Relaxed structures: Fm-3m Co2MnSi(110) on Fm-3m CaS(100)

3 cells of Co2MnSi(110) on 4 of CaS(100), with [001] along [001]; the film is strained by +2.0% and −3.8% in the plane and +1.0% along its normal. The learned potential PET-MAD placed the film on the substrate, for up to three pairs of terminations. DFT then relaxed up to 6 Å on each side of the interface, with the rest of the substrate held and the rest of the film rigid, and the same atoms of each slab alone.

The interface (28 Ca, 36 Co, 18 Mn, 28 S and 18 Si atoms), relaxed in r2SCAN+rVV10:
128
Lattice="4.0193 4.0193 0 -8.0386 8.0386 0 0 0 43.2" pbc="T T F"
S -2.006 2.008 6.658
Ca -4.016 4.017 6.739
Ca 0.003 4.017 6.739
S -6.026 6.027 6.658
S -2.006 6.027 6.658
Ca -8.035 8.036 6.739
Ca -4.016 8.036 6.739
S -6.026 10.046 6.658
S 0 -0.001 9.533
Ca -2.007 2.009 9.498
S -4.019 4.019 9.533
S 0 4.019 9.533
Ca -6.027 6.028 9.498
Ca -2.007 6.028 9.498
S -4.019 8.038 9.533
Ca -6.027 10.047 9.498
Ca 0 0 12.355
S -2.01 2.01 12.355
S 2.01 2.01 12.355
Ca -4.019 4.019 12.355
Ca 0 4.019 12.355
S -6.029 6.029 12.355
S -2.01 6.029 12.355
Ca -4.019 8.039 12.355
S 0 0 15.198
Ca -2.01 2.01 15.198
Ca 2.01 2.01 15.198
S -4.019 4.019 15.198
S 0 4.019 15.198
Ca -6.029 6.029 15.198
Ca -2.01 6.029 15.198
S -4.019 8.039 15.198
Ca 0 0 18.04
S -2.01 2.01 18.04
S 2.01 2.01 18.04
Ca -4.019 4.019 18.04
Ca 0 4.019 18.04
S -6.029 6.029 18.04
S -2.01 6.029 18.04
Ca -4.019 8.039 18.04
Ca 2.009 2.013 20.806
S -4.018 4.025 20.846
Ca -2.016 2.017 20.882
S 0.028 3.991 20.882
Ca -6.02 6.031 20.884
Ca -2.009 6.034 20.877
S -4.045 8.076 20.883
S -0.001 0.002 20.962
S -6.007 6.037 23.625
S 1.992 6.04 23.619
Ca -4.016 4.028 23.733
Ca -0.068 4.088 23.72
S -2.006 6.039 23.678
Ca -3.946 7.986 23.721
Ca -0.005 0.005 23.908
S 1.997 2.012 24.664
Mn -2.024 6.04 26.211
Co -1.735 3.599 26.536
Co 0.413 5.764 26.532
Co -4.466 6.295 26.522
Co -2.332 8.478 26.539
Co 0.933 0.987 26.57
Mn 0.666 3.368 26.57
Mn -4.728 8.697 26.566
Co -4.998 11.076 26.566
Si 2.674 5.331 26.737
Si -6.734 6.736 26.738
Si -0.025 8.038 26.719
Si -0.699 4.699 28.484
Co -2.992 5.078 28.505
Co -1.069 6.99 28.507
Si -3.364 7.365 28.482
Si 1.989 2.013 28.584
Co -0.332 2.371 28.576
Mn 3.997 4.022 28.572
Co 1.634 4.34 28.581
Mn 1.317 6.715 28.569
Co -5.697 7.726 28.579
Mn -1.356 9.373 28.568
Co -3.728 9.694 28.577
Co 0.975 1 30.533
Co 3.002 3.027 30.534
Co -1.706 3.687 30.524
Si 2.657 5.368 30.549
Co 0.318 5.711 30.524
Mn -2.03 6.033 30.529
Co -4.378 6.357 30.523
Si -0.02 8.043 30.51
Co -2.355 8.38 30.524
Si -2.697 10.717 30.549
Mn 0.643 3.36 30.553
Mn -4.704 8.706 30.553
Si 1.991 2.012 32.503
Co -0.353 2.347 32.503
Mn 4.001 4.021 32.503
Co 1.657 4.356 32.503
Si -0.688 4.691 32.503
Co -3.033 5.026 32.503
Mn 1.322 6.701 32.503
Co -1.023 7.036 32.503
Si -3.368 7.371 32.503
Co -5.712 7.706 32.503
Mn -1.358 9.38 32.503
Co -3.703 9.715 32.503
Co 0.987 1.007 34.494
Co 2.996 3.017 34.494
Mn 0.652 3.352 34.494
Co -1.693 3.687 34.494
Si 2.661 5.361 34.494
Co 0.317 5.696 34.494
Mn -2.028 6.031 34.494
Co -4.372 6.366 34.494
Si -0.018 8.041 34.494
Co -2.363 8.376 34.494
Mn -4.707 8.711 34.494
Si -2.698 10.72 34.494
Si 1.991 2.012 36.484
Co -0.353 2.347 36.484
Mn 4.001 4.021 36.484
Co 1.657 4.356 36.484
Si -0.688 4.691 36.484
Co -3.033 5.026 36.484
Mn 1.322 6.701 36.484
Co -1.023 7.036 36.484
Si -3.368 7.371 36.484
Co -5.712 7.706 36.484
Mn -1.358 9.38 36.484
Co -3.703 9.715 36.484

The strained slab of Fm-3m Co2MnSi(110) alone (36 Co, 18 Mn and 18 Si atoms), relaxed in r2SCAN+rVV10:
72
Lattice="4.0193 4.0193 0 -8.0386 8.0386 0 0 0 23.04" pbc="T T F"
Mn 0.674 3.348 6.528
Mn -2.005 6.027 6.528
Mn -4.685 8.707 6.528
Co -1.738 3.615 6.596
Co 0.407 5.76 6.596
Co -4.417 6.295 6.596
Co -2.273 8.439 6.596
Co -7.096 8.974 6.596
Co -4.952 11.119 6.596
Si -1.335 1.338 6.704
Si -4.015 4.018 6.704
Si -6.694 6.697 6.704
Si -0.665 4.688 8.525
Si -3.345 7.367 8.525
Si -6.024 10.046 8.525
Co -0.311 2.363 8.582
Mn -2.675 2.678 8.591
Co 1.659 4.333 8.582
Co -2.99 5.042 8.582
Mn -5.354 5.357 8.591
Co -1.02 7.012 8.582
Co -5.67 7.722 8.582
Mn -8.034 8.037 8.591
Co -3.7 9.692 8.582
Si -1.335 1.338 10.547
Co -1.676 3.676 10.543
Si -4.015 4.018 10.547
Co 0.346 5.698 10.543
Co -4.356 6.356 10.543
Si -6.694 6.697 10.547
Co -2.334 8.378 10.543
Co -7.035 9.036 10.543
Co -5.013 11.057 10.543
Mn 0.674 3.348 10.556
Mn -2.005 6.027 10.556
Mn -4.685 8.707 10.556
Co -0.33 2.343 12.515
Mn -2.675 2.678 12.515
Co 1.679 4.353 12.515
Si -0.665 4.687 12.515
Co -3.01 5.022 12.515
Mn -5.354 5.357 12.515
Co -1 7.032 12.515
Si -3.345 7.367 12.515
Co -5.689 7.702 12.515
Mn -8.034 8.037 12.515
Co -3.68 9.711 12.515
Si -6.024 10.046 12.515
Si -1.335 1.338 14.505
Mn 0.674 3.348 14.505
Co -1.67 3.683 14.505
Si -4.015 4.018 14.505
Co 0.34 5.692 14.505
Mn -2.005 6.027 14.505
Co -4.35 6.362 14.505
Si -6.694 6.697 14.505
Co -2.34 8.372 14.505
Mn -4.685 8.707 14.505
Co -7.029 9.042 14.505
Co -5.019 11.051 14.505
Co -0.33 2.343 16.496
Mn -2.675 2.678 16.496
Co 1.679 4.353 16.496
Si -0.665 4.687 16.496
Co -3.01 5.022 16.496
Mn -5.354 5.357 16.496
Co -1 7.032 16.496
Si -3.345 7.367 16.496
Co -5.689 7.702 16.496
Mn -8.034 8.037 16.496
Co -3.68 9.711 16.496
Si -6.024 10.046 16.496
